Relaxed crystal structures

AuBe12 (I4/mmm), relaxed in r2SCAN:
{"group": "I4/mmm", "cell": {"a": 7.323, "c": 4.258}, "sites": [["Au", "2a", 0, 0, 0], ["Be", "8f", 0.25, 0.25, 0.25], ["Be", "8i", 0.3524, 0, 0], ["Be", "8j", 0.2665, 0.5, 0]]}

MoBe12 (I4/mmm), relaxed in r2SCAN:
{"group": "I4/mmm", "cell": {"a": 7.211, "c": 4.196}, "sites": [["Mo", "2a", 0, 0, 0], ["Be", "8f", 0.25, 0.25, 0.25], ["Be", "8i", 0.3505, 0, 0], ["Be", "8j", 0.2893, 0.5, 0]]}

ScNi4Be8 (I4/mmm), relaxed in r2SCAN:
{"group": "I4/mmm", "cell": {"a": 7.637, "c": 4.257}, "sites": [["Sc", "2a", 0, 0, 0], ["Be", "8f", 0.25, 0.25, 0.25], ["Ni", "8i", 0.3452, 0, 0], ["Be", "8j", 0.2624, 0.5, 0]]}

ScCo4Be8 (I4/mmm), relaxed in r2SCAN:
{"group": "I4/mmm", "cell": {"a": 7.663, "c": 4.232}, "sites": [["Sc", "2a", 0, 0, 0], ["Be", "8f", 0.25, 0.25, 0.25], ["Co", "8i", 0.3526, 0, 0], ["Be", "8j", 0.2665, 0.5, 0]]}

NbBe12 (I4/mmm), relaxed in r2SCAN:
{"group": "I4/mmm", "cell": {"a": 7.325, "c": 4.196}, "sites": [["Nb", "2a", 0, 0, 0], ["Be", "8f", 0.25, 0.25, 0.25], ["Be", "8i", 0.352, 0, 0], ["Be", "8j", 0.2828, 0.5, 0]]}

ScFe4Be8 (I4/mmm), relaxed in r2SCAN:
{"group": "I4/mmm", "cell": {"a": 7.724, "c": 4.324}, "sites": [["Sc", "2a", 0, 0, 0], ["Be", "8f", 0.25, 0.25, 0.25], ["Fe", "8i", 0.3547, 0, 0], ["Be", "8j", 0.2715, 0.5, 0]]}

ZrBe12 (I4/mmm), relaxed in r2SCAN:
{"group": "I4/mmm", "cell": {"a": 7.493, "c": 4.194}, "sites": [["Zr", "2a", 0, 0, 0], ["Be", "8f", 0.25, 0.25, 0.25], ["Be", "8i", 0.3548, 0, 0], ["Be", "8j", 0.2749, 0.5, 0]]}

VBe12 (I4/mmm), relaxed in r2SCAN:
{"group": "I4/mmm", "cell": {"a": 7.213, "c": 4.138}, "sites": [["V", "2a", 0, 0, 0], ["Be", "8f", 0.25, 0.25, 0.25], ["Be", "8i", 0.3488, 0, 0], ["Be", "8j", 0.2884, 0.5, 0]]}

NbBe12 (Cmcm), relaxed in r2SCAN:
{"group": "Cmcm", "cell": {"a": 7.326, "b": 8.426, "c": 7.287}, "sites": [["Nb", "4c", 0, 0.1302, 0.25], ["Be", "8g", 0.352, 0.1204, 0.25], ["Be", "8g", 0.2487, 0.3727, 0.25], ["Be", "8e", 0.2218, 0, 0], ["Be", "8d", 0.25, 0.25, 0], ["Be", "8f", 0, 0.1603, 0.6029], ["Be", "8f", 0, 0.6092, 0.5747]]}

NbBe12 (Fm-3c), relaxed in r2SCAN:
{"group": "Fm-3c", "cell": {"a": 9.734}, "sites": [["Nb", "8a", 0.25, 0.25, 0.25], ["Be", "96i", 0, 0.1797, 0.1148]]}
